Relaxed structures: Nb3Fe7CoAl

One point defect at a time was put into Nb3Fe7CoAl: Al-on-Fe antisite (next to 6 Fe); Fe vacancy (next to 1 Co and 5 Fe); Nb vacancy (next to 3 Al, 3 Co, 9 Fe and 1 Nb). The perfect cell has 36 atoms. Its lattice was held, and the atoms relaxed.

Nb3Fe7CoAl (P3m1), spin-polarized, not the ground state, relaxed in r2SCAN:
{"group": "P3m1", "cell": {"a": 4.851, "c": 7.862}, "sites": [["Al", "1c", "2/3", "1/3", 0.8802], ["Co", "1b", "1/3", "2/3", 0.9414], ["Fe", "1b", "1/3", "2/3", 0.4402], ["Fe", "3d", 0.1651, 0.3302, 0.6941], ["Fe", "3d", 0.5029, 0.0058, 0.1883], ["Nb", "1a", 0, 0, 0.3839], ["Nb", "1a", 0, 0, 0.9988], ["Nb", "1c", "2/3", "1/3", 0.5038]]}

Nb3Fe7CoAl (P3m1), spin-polarized, not the ground state, relaxed in PBEsol:
{"group": "P3m1", "cell": {"a": 4.673, "c": 7.757}, "sites": [["Al", "1c", "2/3", "1/3", 0.8819], ["Co", "1b", "1/3", "2/3", 0.9386], ["Fe", "1b", "1/3", "2/3", 0.4344], ["Fe", "3d", 0.1643, 0.3286, 0.6914], ["Fe", "3d", 0.5029, 0.0059, 0.1905], ["Nb", "1a", 0, 0, 0.0024], ["Nb", "1a", 0, 0, 0.375], ["Nb", "1c", "2/3", "1/3", 0.5178]]}

A neutral Al-on-Fe antisite (next to 6 Fe) in Nb3Fe7CoAl (P3m1), 36-atom cell, spin-polarized, not the ground state, relaxed in r2SCAN:
{"group": "P31m", "cell": {"a": 8.401, "c": 7.862}, "sites": [["Al", "1a", 0, 0, 0.4416], ["Al", "3c", 0, 0.3338, 0.8796], ["Co", "1a", 0, 0, 0.9406], ["Co", "2b", "1/3", "2/3", 0.9416], ["Fe", "2b", "1/3", "2/3", 0.4405], ["Fe", "3c", 0, 0.1707, 0.1843], ["Fe", "3c", 0, 0.8291, 0.698], ["Fe", "6d", 0.1639, 0.4979, 0.1884], ["Fe", "6d", 0.1649, 0.6661, 0.6942], ["Nb", "3c", 0, 0.3324, 0.5052], ["Nb", "3c", 0, 0.6668, 0.3819], ["Nb", "3c", 0, 0.6687, 0.9991]]}

A neutral Al-on-Fe antisite (next to 6 Fe) in Nb3Fe7CoAl (P3m1), 36-atom cell, spin-polarized, not the ground state, relaxed in PBEsol:
{"group": "P31m", "cell": {"a": 8.094, "c": 7.757}, "sites": [["Al", "1a", 0, 0, 0.4424], ["Al", "3c", 0, 0.3359, 0.883], ["Co", "1a", 0, 0, 0.9405], ["Co", "2b", "1/3", "2/3", 0.9376], ["Fe", "2b", "1/3", "2/3", 0.4343], ["Fe", "3c", 0, 0.1717, 0.1893], ["Fe", "3c", 0, 0.8291, 0.6971], ["Fe", "6d", 0.1638, 0.4978, 0.1891], ["Fe", "6d", 0.1642, 0.6654, 0.6906], ["Nb", "3c", 0, 0.3356, 0.5188], ["Nb", "3c", 0, 0.6618, 0.3725], ["Nb", "3c", 0, 0.6684, 0]]}

A neutral Fe vacancy (next to 1 Co and 5 Fe) in Nb3Fe7CoAl (P3m1), 36-atom cell, spin-polarized, not the ground state, relaxed in r2SCAN:
35
Lattice="0 0 7.862 0 8.4014 0 -7.2758 4.2007 0" pbc="T T T"
Nb -2.392 4.181 0.034
Fe -1.045 2.034 1.506
Fe -3.656 2.114 1.475
Fe -4.911 4.204 1.463
Fe -1.234 6.31 1.475
Fe -3.671 6.352 1.463
Fe -7.135 8.289 1.506
Fe -2.413 8.385 1.477
Fe -6.043 10.5 1.477
Nb -2.476 4.23 2.994
Nb -4.817 8.445 3.031
Nb -0.021 8.35 3.031
Fe -2.408 1.417 3.44
Fe -0.006 5.578 3.44
Fe -4.948 5.657 3.373
Nb -4.837 2.835 3.981
Nb -0.033 2.82 4.006
Nb -2.448 6.972 3.981
Fe -6.085 4.906 5.435
Fe -4.866 7.018 5.435
Fe -6.043 9.117 5.442
Fe -1.216 9.077 5.442
Fe -2.436 2.824 5.454
Fe -3.649 4.907 5.487
Fe -1.238 4.898 5.454
Fe -0.003 7.005 5.47
Fe -3.642 9.102 5.47
Al -4.84 2.816 6.93
Al -7.271 6.998 6.904
Al -2.434 6.984 6.93
Co -2.378 1.426 7.421
Co -4.915 5.638 7.439
Co -7.274 9.748 7.421
Nb -4.821 8.416 7.816
Nb -7.273 12.569 7.816

A neutral Fe vacancy (next to 1 Co and 5 Fe) in Nb3Fe7CoAl (P3m1), 36-atom cell, spin-polarized, not the ground state, relaxed in PBEsol (doubtful):
35
Lattice="0 0 7.7568 0 8.0937 0 -7.0094 4.0469 0" pbc="T T T"
Nb -4.654 8.101 0.007
Nb -7.006 12.121 0.007
Fe -1.049 2.027 1.476
Fe -3.484 2.095 1.472
Fe -4.719 4.06 1.472
Fe -1.22 6.017 1.472
Fe -3.539 6.104 1.472
Fe -6.953 7.989 1.476
Fe -2.33 8.062 1.475
Fe -5.81 10.128 1.475
Nb -2.364 4.063 2.916
Nb -4.658 8.102 2.908
Nb -7.009 12.123 2.908
Fe -2.322 1.369 3.346
Fe -4.739 5.434 3.301
Fe -0.011 5.373 3.346
Nb -0.005 2.701 4.006
Nb -2.332 6.755 4.015
Nb -4.679 10.783 4.015
Fe -2.343 2.726 5.371
Fe -5.864 4.717 5.371
Fe -3.521 4.731 5.391
Fe -1.196 4.713 5.371
Fe -4.68 6.767 5.371
Fe -0.001 6.76 5.374
Fe -5.826 8.763 5.365
Fe -3.518 8.761 5.374
Fe -1.156 8.758 5.365
Al -4.665 2.692 6.85
Al -6.991 6.734 6.837
Al -2.328 6.74 6.85
Co -2.305 1.359 7.296
Co -4.721 5.423 7.34
Co -7.002 9.41 7.296
Nb -2.317 4.036 7.752

A neutral Nb vacancy (next to 3 Al, 3 Co, 9 Fe and 1 Nb) in Nb3Fe7CoAl (P3m1), 36-atom cell, spin-polarized, not the ground state, relaxed in r2SCAN:
{"group": "P31m", "cell": {"a": 8.401, "c": 7.862}, "sites": [["Al", "3c", 0, 0.6777, 0.8848], ["Co", "3c", 0, 0.3386, 0.9409], ["Fe", "3c", 0, 0.1661, 0.6961], ["Fe", "3c", 0, 0.3341, 0.4394], ["Fe", "3c", 0, 0.5057, 0.1897], ["Fe", "6d", 0.1647, 0.833, 0.1872], ["Fe", "6d", 0.1689, 0.5028, 0.6935], ["Nb", "1a", 0, 0, 0.3683], ["Nb", "2b", "1/3", "2/3", 0.3843], ["Nb", "2b", "1/3", "2/3", 0.9963], ["Nb", "3c", 0, 0.6681, 0.5061]]}

A neutral Nb vacancy (next to 3 Al, 3 Co, 9 Fe and 1 Nb) in Nb3Fe7CoAl (P3m1), 36-atom cell, spin-polarized, not the ground state, relaxed in PBEsol:
{"group": "P31m", "cell": {"a": 8.094, "c": 7.757}, "sites": [["Al", "3c", 0, 0.6988, 0.8916], ["Co", "3c", 0, 0.3391, 0.9395], ["Fe", "3c", 0, 0.1631, 0.6848], ["Fe", "3c", 0, 0.3344, 0.4358], ["Fe", "3c", 0, 0.5037, 0.1894], ["Fe", "6d", 0.1647, 0.8295, 0.192], ["Fe", "6d", 0.1689, 0.5019, 0.6928], ["Nb", "1a", 0, 0, 0.3475], ["Nb", "2b", "1/3", "2/3", 0.3754], ["Nb", "2b", "1/3", "2/3", 0.9961], ["Nb", "3c", 0, 0.6684, 0.5205]]}
